Relaxed structures from a DFT study of Al substituting for Ni at the Σ9 (221)[1-10] symmetric tilt grain boundary in CsCl-type NiAl

They can include metastable forms and reference structures, such as a clean host or a free molecule. Learned potentials proposed many of the starting structures, and made any amorphous part.

A periodic cell (85 Al and 83 Ni atoms), relaxed in r2SCAN with the first 21 atoms held:
168
Lattice="6.075 6.075 0 -6.075 6.075 0 0 0 27.7289" pbc="T T T"
Al -4.05 4.291 0.31
Al 0 4.291 0.31
Al 4.05 4.291 0.31
Ni 0 2.107 1.282
Ni -4.05 6.519 1.345
Ni 0 6.519 1.345
Ni 4.05 6.519 1.345
Ni -2.025 8.182 1.282
Ni 2.025 8.182 1.282
Ni -2.025 4.365 26.165
Ni 2.025 4.366 26.165
Ni 0 10.44 26.165
Ni -4.05 5.968 26.339
Ni 0 5.968 26.339
Ni 4.05 5.968 26.339
Al -2.025 2.268 27.45
Al 2.025 2.268 27.45
Al 0 8.343 27.45
Al 0 0.327 27.491
Al -2.025 6.402 27.491
Al 2.025 6.402 27.491
Al -2.025 5.579 2.274
Al 2.024 5.578 2.274
Al 0 11.656 2.273
Al -2.025 2.736 2.737
Al 2.024 2.736 2.737
Ni -4.052 4.204 2.729
Ni -0.002 4.202 2.732
Ni 4.048 4.204 2.729
Al -0.001 8.812 2.736
Ni -2.025 7.661 3.648
Ni 2.024 7.66 3.648
Ni -0.001 1.586 3.651
Al -4.05 6.26 3.992
Al 0 6.259 3.993
Al 4.049 6.26 3.992
Ni -2.025 4.808 4.521
Ni 2.022 4.808 4.521
Ni -0.002 10.884 4.516
Al -0.001 3.519 5.026
Al -2.027 9.596 5.02
Al 2.025 9.595 5.02
Ni -2.027 2.164 5.422
Ni 2.025 2.164 5.422
Ni -0.001 8.242 5.415
Al -0.001 0.802 5.938
Al -2.024 6.878 5.936
Al 2.023 6.878 5.936
Ni -4.047 5.543 6.389
Ni -0.001 5.542 6.394
Ni 4.046 5.543 6.389
Al -2.025 4.185 6.894
Al 2.021 4.185 6.895
Al -0.001 10.266 6.883
Ni -0.002 2.828 7.382
Ni -2.028 8.911 7.372
Ni 2.024 8.911 7.372
Al -4.051 7.571 7.818
Al -0.002 7.577 7.811
Al 4.046 7.571 7.819
Ni -0.002 0.139 8.341
Ni -2.022 6.215 8.336
Ni 2.018 6.215 8.336
Al -4.047 4.867 8.761
Al -0.002 4.861 8.766
Al 4.042 4.867 8.761
Ni -2.025 3.547 9.281
Ni 2.021 3.547 9.28
Ni -0.002 9.644 9.251
Al -2.03 8.212 9.742
Al 2.024 8.212 9.742
Al -0.003 2.125 9.757
Ni -4.048 6.847 10.13
Ni 4.041 6.848 10.131
Ni -0.003 6.853 10.117
Al -2.026 5.592 10.857
Al 2.019 5.592 10.858
Al -0.003 11.679 10.863
Ni -4.045 4.134 11.065
Ni -0.002 4.11 11.063
Ni 4.04 4.134 11.065
Al -0.004 8.913 11.537
Al -2.029 2.803 11.613
Al 2.021 2.803 11.613
Ni -0.005 1.739 12.298
Ni -2.012 7.811 12.259
Ni 2.003 7.811 12.258
Ni -0.004 6.161 12.415
Ni -4.057 6.209 12.451
Ni 4.049 6.209 12.452
Al -0.004 3.857 13.563
Al -2.031 5.799 13.607
Al 2.023 5.8 13.608
Al -2.048 9.895 13.556
Al 2.039 9.895 13.556
Al -0.004 11.836 13.613
Al -0.004 7.908 13.965
Al -4.087 7.896 14.161
Al 4.078 7.896 14.161
Ni -1.986 4.022 15.143
Ni 1.978 4.022 15.143
Ni -4.105 5.642 15.142
Ni 4.098 5.642 15.141
Ni -0.004 5.786 15.19
Ni -0.004 9.99 15.157
Al -0.003 0.472 16.164
Al -2.123 6.435 16.159
Al 2.117 6.436 16.159
Al -0.003 8.038 16.54
Al -0.002 3.334 16.58
Ni -4.052 7.942 16.593
Ni 4.049 7.942 16.593
Al -2.155 9.55 16.593
Al 2.15 9.549 16.595
Ni -1.969 4.468 17.585
Ni 1.966 4.469 17.585
Ni -0.001 10.504 17.552
Al -0.003 5.839 17.934
Al -4.057 5.915 17.918
Al 4.052 5.915 17.918
Ni -1.947 7.427 18.312
Ni 1.943 7.425 18.314
Ni -0.003 1.279 18.408
Al -2.043 2.527 18.918
Al 2.038 2.528 18.918
Al -0.002 8.678 19.072
Ni -0.002 3.879 19.349
Ni -2.045 10.006 19.311
Ni 2.042 10.005 19.311
Al -2.026 5.297 19.836
Al 2.021 5.297 19.837
Al -0.002 11.347 19.838
Ni -4.068 6.596 20.317
Ni -0.002 6.608 20.31
Ni 4.064 6.597 20.317
Al -0.002 1.882 20.8
Al -2.034 7.966 20.781
Al 2.029 7.966 20.781
Ni -2.023 3.24 21.263
Ni 2.018 3.24 21.263
Ni -0.003 9.335 21.362
Al -4.044 4.576 21.722
Al -0.002 4.58 21.724
Al 4.038 4.576 21.722
Ni -2.029 5.947 22.239
Ni 2.023 5.947 22.24
Ni -0.003 12.009 22.249
Al -4.051 7.296 22.67
Al -0.003 7.287 22.675
Al 4.047 7.296 22.67
Ni -0.002 2.531 23.184
Ni -2.027 8.609 23.185
Ni 2.023 8.609 23.185
Al -2.025 3.95 23.648
Al 2.022 3.95 23.648
Al -0.002 10.033 23.685
Ni -4.047 5.308 24.029
Ni -0.002 5.303 24.035
Ni 4.043 5.309 24.029
Al -0.001 0.496 24.756
Al -2.026 6.568 24.753
Al 2.023 6.568 24.753
Ni -4.05 8.038 24.968
Ni -0.003 8.036 24.976
Ni 4.045 8.038 24.968
Al -0.001 3.268 25.519
Al -2.028 9.346 25.52
Al 2.026 9.345 25.52

A periodic cell (84 Al and 84 Ni atoms), relaxed in r2SCAN with the first 21 atoms held:
168
Lattice="6.075 6.075 0 -6.075 6.075 0 0 0 27.7289" pbc="T T T"
Al -4.05 4.291 0.31
Al 0 4.291 0.31
Al 4.05 4.291 0.31
Ni 0 2.107 1.282
Ni -4.05 6.519 1.345
Ni 0 6.519 1.345
Ni 4.05 6.519 1.345
Ni -2.025 8.182 1.282
Ni 2.025 8.182 1.282
Ni -2.025 4.365 26.165
Ni 2.025 4.366 26.165
Ni 0 10.44 26.165
Ni -4.05 5.968 26.339
Ni 0 5.968 26.339
Ni 4.05 5.968 26.339
Al -2.025 2.268 27.45
Al 2.025 2.268 27.45
Al 0 8.343 27.45
Al 0 0.327 27.491
Al -2.025 6.402 27.491
Al 2.025 6.402 27.491
Al -2.025 5.585 2.284
Al 2.025 5.585 2.284
Al 0 11.66 2.284
Al -2.026 2.736 2.743
Al 2.024 2.736 2.743
Ni -4.052 4.203 2.739
Ni -0.002 4.204 2.739
Ni 4.048 4.204 2.739
Al -0.001 8.811 2.743
Ni -0.001 1.59 3.661
Ni -2.026 7.665 3.661
Ni 2.024 7.665 3.661
Al -4.05 6.261 4.008
Al 0 6.261 4.007
Al 4.05 6.261 4.008
Ni -2.026 4.811 4.534
Ni 2.023 4.811 4.534
Ni -0.002 10.886 4.534
Al -0.001 3.523 5.04
Al -2.026 9.598 5.04
Al 2.024 9.598 5.04
Ni -2.026 2.167 5.439
Ni 2.024 2.166 5.439
Ni -0.001 8.241 5.439
Al -0.001 0.805 5.956
Al -2.026 6.88 5.955
Al 2.024 6.88 5.955
Ni -4.05 5.544 6.413
Ni 0 5.544 6.413
Ni 4.049 5.544 6.413
Al -2.026 4.188 6.915
Al 2.024 4.188 6.915
Al -0.001 10.263 6.915
Ni -0.002 2.834 7.4
Ni -2.027 8.909 7.4
Ni 2.023 8.909 7.401
Al -4.052 7.574 7.841
Al -0.001 7.574 7.841
Al 4.049 7.574 7.841
Ni -0.001 0.142 8.364
Ni -2.026 6.217 8.364
Ni 2.024 6.217 8.364
Al -4.052 4.865 8.79
Al -0.002 4.866 8.79
Al 4.048 4.865 8.79
Ni -2.026 3.551 9.305
Ni 2.023 3.551 9.305
Ni -0.001 9.625 9.306
Al -0.002 2.134 9.781
Al -2.027 8.209 9.781
Al 2.023 8.209 9.781
Ni -4.052 6.852 10.157
Ni -0.002 6.852 10.156
Ni 4.048 6.852 10.157
Al -2.027 5.593 10.884
Al 2.023 5.593 10.884
Al -0.002 11.668 10.884
Ni -4.051 4.126 11.096
Ni -0.001 4.125 11.096
Ni 4.05 4.126 11.096
Al -2.027 2.814 11.644
Al 2.023 2.814 11.643
Al -0.002 8.887 11.644
Ni -0.002 1.727 12.306
Ni -2.028 7.802 12.308
Ni 2.023 7.802 12.308
Ni -4.052 6.197 12.472
Ni -0.002 6.198 12.472
Ni 4.048 6.197 12.472
Al -0.002 3.825 13.584
Al -2.027 5.766 13.629
Al 2.023 5.766 13.629
Al -2.027 9.9 13.584
Al 2.023 9.9 13.584
Al -0.002 11.841 13.629
Al -4.052 7.877 14.174
Al -0.003 7.877 14.175
Al 4.047 7.877 14.174
Ni -2.027 3.986 15.15
Ni 2.023 3.986 15.15
Ni -4.052 5.649 15.208
Ni -0.002 5.648 15.21
Ni 4.048 5.649 15.208
Ni -0.002 10.061 15.15
Al -2.027 6.58 16.15
Al 2.024 6.581 16.15
Al -0.001 0.505 16.15
Al -0.001 3.354 16.611
Ni -4.05 7.961 16.605
Ni 0 7.961 16.605
Ni 4.05 7.961 16.605
Al -2.026 9.429 16.61
Al 2.024 9.429 16.61
Ni -2.025 4.499 17.527
Ni 2.025 4.499 17.527
Ni 0 10.574 17.527
Al -4.051 5.903 17.873
Al -0.001 5.903 17.873
Al 4.049 5.903 17.873
Ni -0.001 1.278 18.401
Ni -2.026 7.353 18.4
Ni 2.024 7.353 18.4
Al -2.026 2.567 18.906
Al 2.024 2.567 18.905
Al -0.001 8.642 18.906
Ni 0 3.923 19.306
Ni -2.025 9.998 19.306
Ni 2.025 9.998 19.306
Al -2.026 5.284 19.821
Al 2.024 5.284 19.821
Al -0.001 11.358 19.821
Ni -4.051 6.621 20.278
Ni -0.001 6.621 20.279
Ni 4.05 6.62 20.278
Al -0.001 1.901 20.78
Al -2.026 7.976 20.78
Al 2.024 7.976 20.78
Ni -2.027 3.254 21.266
Ni 2.023 3.254 21.266
Ni -0.002 9.329 21.266
Al -4.052 4.59 21.707
Al -0.002 4.59 21.707
Al 4.048 4.59 21.707
Ni -2.028 5.947 22.229
Ni 2.022 5.947 22.229
Ni -0.003 12.021 22.229
Al -4.052 7.297 22.656
Al -0.002 7.298 22.656
Al 4.048 7.298 22.656
Ni -0.002 2.538 23.17
Ni -2.027 8.613 23.17
Ni 2.023 8.613 23.17
Al -2.026 3.954 23.645
Al 2.024 3.954 23.645
Al -0.001 10.029 23.645
Ni -4.052 5.31 24.025
Ni -0.002 5.31 24.025
Ni 4.048 5.31 24.025
Al -0.001 0.496 24.747
Al -2.026 6.571 24.747
Al 2.024 6.571 24.747
Ni -4.052 8.039 24.962
Ni -0.003 8.039 24.962
Ni 4.048 8.039 24.962
Al -0.001 3.274 25.51
Al -2.026 9.349 25.51
Al 2.024 9.348 25.51

A slab (85 Al and 83 Ni atoms), relaxed in r2SCAN with the first 21 atoms held:
168
Lattice="6.075 6.075 0 -6.075 6.075 0 0 0 39.63" pbc="T T F"
Ni -2.024 4.349 16.581
Ni 2.026 4.349 16.581
Ni 0.001 10.424 16.581
Ni -4.049 5.957 16.733
Ni 0.001 5.957 16.733
Ni 4.051 5.957 16.733
Al -2.024 2.251 17.849
Al 2.026 2.251 17.849
Al 0.001 8.326 17.849
Al 0.001 0.313 17.891
Al -2.024 6.388 17.891
Al 2.026 6.388 17.891
Al -4.049 4.27 18.435
Al 0.001 4.27 18.435
Al 4.051 4.27 18.435
Ni 0.001 2.087 19.417
Ni -2.024 8.162 19.417
Ni 2.026 8.162 19.417
Ni -4.049 6.499 19.472
Ni 0.001 6.499 19.472
Ni 4.051 6.499 19.472
Al 0.003 0.61 6.496
Al -2.022 6.685 6.496
Al 2.028 6.685 6.496
Ni -4.047 8.02 7.013
Ni 0.003 8.02 7.013
Ni 4.053 8.02 7.013
Al 0.002 3.304 7.236
Al -2.023 9.379 7.236
Al 2.027 9.379 7.236
Ni -2.022 4.577 7.86
Ni 2.028 4.577 7.86
Ni 0.003 10.652 7.86
Al -4.048 5.935 8.208
Al 0.002 5.935 8.208
Al 4.052 5.935 8.208
Ni 0.002 1.224 8.837
Ni -2.023 7.299 8.837
Ni 2.027 7.299 8.837
Al -2.024 2.574 9.283
Al 2.026 2.574 9.283
Al 0.001 8.649 9.283
Ni 0.002 3.94 9.694
Ni -2.023 10.015 9.694
Ni 2.027 10.015 9.694
Al -2.024 5.277 10.21
Al 2.026 5.277 10.21
Al 0.001 11.351 10.21
Ni -4.049 6.618 10.672
Ni 0.001 6.618 10.672
Ni 4.051 6.618 10.672
Al 0.001 1.906 11.177
Al -2.024 7.981 11.177
Al 2.026 7.981 11.177
Ni -2.024 3.257 11.645
Ni 2.026 3.257 11.645
Ni 0.001 9.332 11.645
Al -4.049 4.59 12.102
Al 0.001 4.59 12.102
Al 4.051 4.59 12.102
Ni -2.025 5.953 12.623
Ni 2.025 5.953 12.623
Ni 0 12.028 12.623
Al -4.05 7.306 13.047
Al 0 7.306 13.047
Al 4.05 7.306 13.047
Ni 0 2.539 13.568
Ni -2.025 8.614 13.568
Ni 2.025 8.614 13.568
Al -2.025 3.953 14.038
Al 2.025 3.953 14.038
Al 0 10.027 14.038
Ni -4.051 5.316 14.409
Ni -0.001 5.316 14.409
Ni 4.049 5.316 14.409
Al 0 0.491 15.147
Al -2.025 6.566 15.147
Al 2.025 6.566 15.147
Ni -4.051 8.033 15.359
Ni -0.001 8.033 15.359
Ni 4.049 8.033 15.359
Al 0.001 3.279 15.898
Al -2.024 9.354 15.898
Al 2.026 9.354 15.898
Al -2.024 5.572 20.412
Al 2.026 5.571 20.412
Al 0 11.647 20.412
Al -2.024 2.722 20.873
Al 2.025 2.721 20.874
Ni -4.051 4.19 20.867
Ni -0.001 4.189 20.868
Ni 4.049 4.189 20.868
Al 0 8.797 20.873
Ni -0.001 1.578 21.798
Ni -2.025 7.653 21.798
Ni 2.025 7.654 21.795
Al -4.05 6.25 22.135
Al 0.001 6.25 22.134
Al 4.05 6.25 22.134
Ni -2.024 4.803 22.663
Ni 2.025 4.8 22.664
Ni -0.002 10.878 22.663
Al 0 3.512 23.17
Al -2.025 9.587 23.17
Al 2.025 9.59 23.167
Ni -2.027 2.155 23.571
Ni 2.024 2.153 23.576
Ni 0 8.23 23.572
Al -0.001 0.793 24.093
Al -2.025 6.868 24.093
Al 2.024 6.869 24.087
Ni -4.051 5.536 24.535
Ni 0.001 5.533 24.537
Ni 4.047 5.534 24.537
Al -2.026 4.181 25.044
Al 2.024 4.177 25.044
Al -0.001 10.256 25.044
Ni -0.001 2.824 25.527
Ni -2.027 8.899 25.527
Ni 2.023 8.9 25.519
Al -4.052 7.561 25.987
Al -0.002 7.563 25.977
Al 4.048 7.563 25.977
Ni -0.004 0.133 26.503
Ni -2.024 6.207 26.504
Ni 2.024 6.202 26.49
Al -4.052 4.864 26.913
Al -0.002 4.858 26.919
Al 4.048 4.859 26.919
Ni -2.024 3.555 27.428
Ni 2.023 3.561 27.43
Ni -0.005 9.63 27.428
Al 0 2.125 27.899
Al -2.03 8.201 27.899
Al 2.022 8.2 27.881
Ni -4.053 6.826 28.334
Ni 0 6.828 28.303
Ni 4.044 6.829 28.303
Al -2.026 5.583 29.068
Al 2.022 5.587 29.071
Al -0.004 11.658 29.067
Ni -4.051 4.121 29.205
Ni -0.005 4.127 29.233
Ni 4.053 4.127 29.233
Al -2.021 2.793 29.737
Al 2.023 2.824 29.734
Al -0.008 8.868 29.736
Ni 0.021 1.723 30.401
Ni -2.049 7.799 30.401
Ni 2.023 7.795 30.362
Ni 0.004 6.203 30.626
Ni 4.044 6.203 30.625
Ni -4.05 6.158 30.666
Al -0.006 3.803 31.701
Al -2.022 9.878 31.701
Al 2.024 9.867 31.654
Al -2.017 5.95 31.914
Al -0.009 12.024 31.913
Al 2.025 6.013 31.973
Al -4.053 7.927 32.264
Al -0.014 7.917 32.297
Al 4.062 7.917 32.297
Ni 2.024 4.023 33.132
Ni -0.013 5.618 33.14
Ni 4.064 5.618 33.14
Ni -2.093 4.047 33.17
Ni 0.065 10.121 33.169
Al -4.052 5.502 33.652

A slab (85 Al and 83 Ni atoms), relaxed in r2SCAN with the first 21 atoms held:
168
Lattice="6.075 6.075 0 -6.075 6.075 0 0 0 39.63" pbc="T T F"
Ni -2.024 4.349 16.581
Ni 2.026 4.349 16.581
Ni 0.001 10.424 16.581
Ni -4.049 5.957 16.733
Ni 0.001 5.957 16.733
Ni 4.051 5.957 16.733
Al -2.024 2.251 17.849
Al 2.026 2.251 17.849
Al 0.001 8.326 17.849
Al 0.001 0.313 17.891
Al -2.024 6.388 17.891
Al 2.026 6.388 17.891
Al -4.049 4.27 18.435
Al 0.001 4.27 18.435
Al 4.051 4.27 18.435
Ni 0.001 2.087 19.417
Ni -2.024 8.162 19.417
Ni 2.026 8.162 19.417
Ni -4.049 6.499 19.472
Ni 0.001 6.499 19.472
Ni 4.051 6.499 19.472
Al 0.006 0.612 6.495
Al -2.019 6.687 6.495
Al 2.031 6.687 6.495
Ni -4.044 8.023 7.012
Ni 0.006 8.023 7.012
Ni 4.056 8.023 7.012
Al 0.005 3.306 7.235
Al -2.02 9.381 7.235
Al 2.03 9.381 7.235
Ni -2.019 4.579 7.86
Ni 2.031 4.579 7.86
Ni 0.006 10.654 7.86
Al -4.045 5.938 8.207
Al 0.005 5.938 8.207
Al 4.055 5.938 8.208
Ni 0.005 1.227 8.836
Ni -2.02 7.302 8.836
Ni 2.03 7.302 8.836
Al -2.021 2.576 9.283
Al 2.029 2.576 9.283
Al 0.004 8.651 9.282
Ni 0.004 3.942 9.694
Ni -2.021 10.017 9.693
Ni 2.029 10.017 9.693
Al -2.022 5.279 10.21
Al 2.028 5.279 10.21
Al 0.003 11.354 10.21
Ni -4.046 6.62 10.672
Ni 0.004 6.62 10.671
Ni 4.054 6.62 10.672
Al 0.003 1.909 11.176
Al -2.022 7.983 11.176
Al 2.028 7.983 11.176
Ni -2.022 3.259 11.645
Ni 2.027 3.259 11.644
Ni 0.003 9.334 11.644
Al -4.048 4.592 12.102
Al 0.002 4.592 12.102
Al 4.052 4.592 12.102
Ni -2.024 5.955 12.623
Ni 2.026 5.955 12.623
Ni 0.001 12.03 12.623
Al -4.048 7.308 13.047
Al 0.002 7.308 13.046
Al 4.052 7.308 13.047
Ni 0.001 2.541 13.567
Ni -2.024 8.616 13.567
Ni 2.026 8.616 13.567
Al -2.024 3.954 14.038
Al 2.026 3.954 14.038
Al 0.001 10.029 14.038
Ni -4.05 5.317 14.408
Ni 0 5.318 14.408
Ni 4.05 5.317 14.408
Al 0.001 0.492 15.147
Al -2.024 6.567 15.147
Al 2.026 6.567 15.147
Ni -4.05 8.034 15.359
Ni 0 8.034 15.359
Ni 4.05 8.034 15.359
Al 0.001 3.28 15.897
Al -2.024 9.355 15.897
Al 2.026 9.355 15.897
Al -2.024 5.571 20.412
Al 2.026 5.571 20.412
Al 0.001 11.646 20.411
Al -2.025 2.721 20.873
Al 2.026 2.721 20.873
Ni -4.051 4.188 20.867
Ni 0 4.189 20.867
Ni 4.05 4.188 20.867
Al 0.001 8.795 20.874
Ni 0 1.578 21.796
Ni -2.024 7.651 21.798
Ni 2.025 7.651 21.798
Al -4.05 6.249 22.133
Al 0.001 6.248 22.136
Al 4.052 6.249 22.133
Ni -2.026 4.8 22.664
Ni 2.028 4.801 22.664
Ni 0.001 10.873 22.661
Al 0.001 3.513 23.167
Al -2.023 9.585 23.169
Al 2.025 9.584 23.169
Ni -2.024 2.153 23.572
Ni 2.025 2.153 23.573
Ni 0 8.225 23.577
Al 0.001 0.792 24.087
Al -2.024 6.865 24.093
Al 2.026 6.865 24.093
Ni -4.051 5.533 24.533
Ni 0.001 5.532 24.54
Ni 4.054 5.533 24.534
Al -2.025 4.178 25.043
Al 2.028 4.179 25.044
Al 0.001 10.25 25.044
Ni 0.001 2.825 25.52
Ni -2.022 8.895 25.526
Ni 2.025 8.894 25.525
Al -4.048 7.56 25.979
Al 0.001 7.558 25.985
Al 4.051 7.56 25.979
Ni 0.002 0.128 26.489
Ni -2.023 6.201 26.505
Ni 2.027 6.202 26.505
Al -4.05 4.857 26.909
Al 0.002 4.86 26.922
Al 4.053 4.858 26.909
Ni -2.023 3.554 27.426
Ni 2.027 3.554 27.427
Ni 0.002 9.624 27.439
Al 0.002 2.125 27.885
Al -2.023 8.194 27.899
Al 2.025 8.194 27.899
Ni -4.048 6.82 28.309
Ni 0.001 6.832 28.319
Ni 4.051 6.821 28.309
Al -2.021 5.584 29.09
Al 2.026 5.584 29.09
Al 0.002 11.659 29.064
Ni -4.042 4.126 29.207
Ni 0.004 4.126 29.23
Ni 4.05 4.126 29.207
Al -2.024 2.79 29.731
Al 2.031 2.79 29.731
Al 0.003 8.889 29.762
Ni 0.003 1.728 30.36
Ni -2.011 7.803 30.414
Ni 2.018 7.803 30.414
Ni -4.042 6.191 30.631
Ni 0.005 6.179 30.64
Ni 4.051 6.191 30.631
Al -2.107 9.889 31.641
Al 2.116 9.889 31.641
Al 0.004 3.794 31.693
Al 0.005 12.095 31.918
Al -2.031 6.002 31.994
Al 2.041 6.003 31.995
Al -4.058 7.897 32.303
Al 0.004 7.894 32.302
Al 4.068 7.897 32.304
Ni -2.013 4.009 33.148
Ni 2.021 4.008 33.146
Ni -4.119 5.548 33.145
Ni 4.131 5.548 33.145
Ni 0.005 5.596 33.153
Al 0.006 10.182 33.654

A slab (85 Al and 83 Ni atoms), relaxed in r2SCAN with the first 21 atoms held:
168
Lattice="6.075 6.075 0 -6.075 6.075 0 0 0 39.63" pbc="T T F"
Ni -2.024 4.349 16.581
Ni 2.026 4.349 16.581
Ni 0.001 10.424 16.581
Ni -4.049 5.957 16.733
Ni 0.001 5.957 16.733
Ni 4.051 5.957 16.733
Al -2.024 2.251 17.849
Al 2.026 2.251 17.849
Al 0.001 8.326 17.849
Al 0.001 0.313 17.891
Al -2.024 6.388 17.891
Al 2.026 6.388 17.891
Al -4.049 4.27 18.435
Al 0.001 4.27 18.435
Al 4.051 4.27 18.435
Ni 0.001 2.087 19.417
Ni -2.024 8.162 19.417
Ni 2.026 8.162 19.417
Ni -4.049 6.499 19.472
Ni 0.001 6.499 19.472
Ni 4.051 6.499 19.472
Al 0.002 0.61 6.497
Al -2.023 6.685 6.496
Al 2.027 6.685 6.496
Ni -4.047 8.02 7.014
Ni 0.003 8.02 7.014
Ni 4.053 8.02 7.014
Al 0.002 3.304 7.236
Al -2.023 9.379 7.236
Al 2.027 9.379 7.236
Ni -2.023 4.577 7.86
Ni 2.027 4.577 7.86
Ni 0.002 10.652 7.86
Al -4.048 5.935 8.208
Al 0.001 5.935 8.208
Al 4.051 5.935 8.209
Ni 0.002 1.224 8.837
Ni -2.023 7.299 8.837
Ni 2.027 7.299 8.837
Al -2.024 2.574 9.283
Al 2.026 2.574 9.283
Al 0.001 8.649 9.283
Ni 0.001 3.94 9.694
Ni -2.024 10.015 9.694
Ni 2.026 10.015 9.694
Al -2.024 5.277 10.21
Al 2.026 5.277 10.21
Al 0.001 11.351 10.21
Ni -4.049 6.618 10.672
Ni 0.001 6.618 10.672
Ni 4.051 6.618 10.672
Al 0 1.907 11.177
Al -2.025 7.981 11.177
Al 2.026 7.981 11.177
Ni -2.025 3.257 11.645
Ni 2.025 3.257 11.645
Ni 0 9.332 11.645
Al -4.05 4.59 12.102
Al 0 4.59 12.102
Al 4.05 4.59 12.102
Ni -2.026 5.953 12.623
Ni 2.024 5.953 12.623
Ni -0.001 12.028 12.624
Al -4.05 7.306 13.047
Al 0 7.306 13.047
Al 4.05 7.306 13.047
Ni -0.001 2.539 13.568
Ni -2.026 8.614 13.568
Ni 2.024 8.614 13.568
Al -2.025 3.953 14.038
Al 2.025 3.953 14.038
Al 0 10.027 14.038
Ni -4.051 5.316 14.409
Ni -0.002 5.316 14.409
Ni 4.048 5.316 14.409
Al 0 0.491 15.147
Al -2.025 6.566 15.147
Al 2.025 6.566 15.147
Ni -4.051 8.033 15.359
Ni -0.001 8.033 15.359
Ni 4.049 8.033 15.359
Al 0 3.279 15.898
Al -2.024 9.354 15.898
Al 2.026 9.354 15.898
Al -2.024 5.574 20.414
Al 2.026 5.574 20.414
Al 0.001 11.646 20.412
Al -2.025 2.721 20.873
Al 2.025 2.722 20.873
Ni -4.051 4.189 20.869
Ni -0.001 4.19 20.866
Ni 4.049 4.189 20.869
Al 0 8.795 20.873
Ni -0.001 1.578 21.794
Ni -2.027 7.656 21.798
Ni 2.024 7.656 21.798
Al -4.05 6.25 22.136
Al 0 6.249 22.137
Al 4.049 6.25 22.137
Ni -2.028 4.802 22.667
Ni 2.027 4.802 22.667
Ni -0.001 10.876 22.663
Al -0.001 3.513 23.163
Al -2.024 9.587 23.172
Al 2.023 9.587 23.172
Ni -2.027 2.155 23.573
Ni 2.024 2.155 23.573
Ni -0.002 8.228 23.57
Al -0.002 0.792 24.083
Al -2.026 6.866 24.089
Al 2.023 6.867 24.09
Ni -4.055 5.528 24.542
Ni -0.002 5.525 24.539
Ni 4.052 5.528 24.543
Al -0.002 10.252 25.048
Al -2.031 4.177 25.051
Al 2.027 4.177 25.051
Ni -0.002 2.825 25.509
Ni -2.02 8.898 25.53
Ni 2.015 8.898 25.53
Al -4.05 7.562 25.972
Al -0.002 7.555 25.978
Al 4.045 7.563 25.972
Ni -0.003 0.139 26.477
Ni -2.027 6.201 26.494
Ni 2.023 6.201 26.495
Al -4.063 4.862 26.934
Al -0.003 4.852 26.919
Al 4.056 4.861 26.934
Ni -2.031 3.544 27.446
Ni 2.025 3.543 27.446
Ni -0.003 9.616 27.436
Al -0.004 2.147 27.876
Al -2.024 8.192 27.892
Al 2.017 8.193 27.892
Ni -0.004 6.811 28.338
Ni -4.08 6.873 28.304
Ni 4.072 6.874 28.305
Al -2.118 5.549 28.988
Al 2.111 5.548 28.988
Al -0.004 11.652 29.014
Ni -4.071 4.082 29.258
Ni 4.064 4.082 29.257
Ni -0.003 4.157 29.258
Al -2.047 2.797 29.788
Al 2.04 2.796 29.789
Al -0.003 8.929 29.792
Ni -0.004 1.686 30.325
Ni -1.957 7.698 30.354
Ni 1.951 7.697 30.355
Al -0.003 6.146 30.602
Ni -4.021 6.19 30.614
Ni 4.015 6.189 30.614
Al -0.003 3.657 31.736
Al -2.054 9.809 31.707
Al 2.047 9.809 31.708
Al -0.002 11.944 31.8
Al -2.148 6.171 32.21
Al 2.142 6.173 32.213
Al -4.208 7.855 32.355
Al 4.204 7.855 32.354
Al -0.003 7.956 32.485
Ni -0.003 5.618 32.979
Ni -2.034 4.006 33.064
Ni 2.028 4.006 33.063
Ni -4.161 5.553 33.166
Ni 4.157 5.553 33.166
Ni -0.003 10.128 33.186
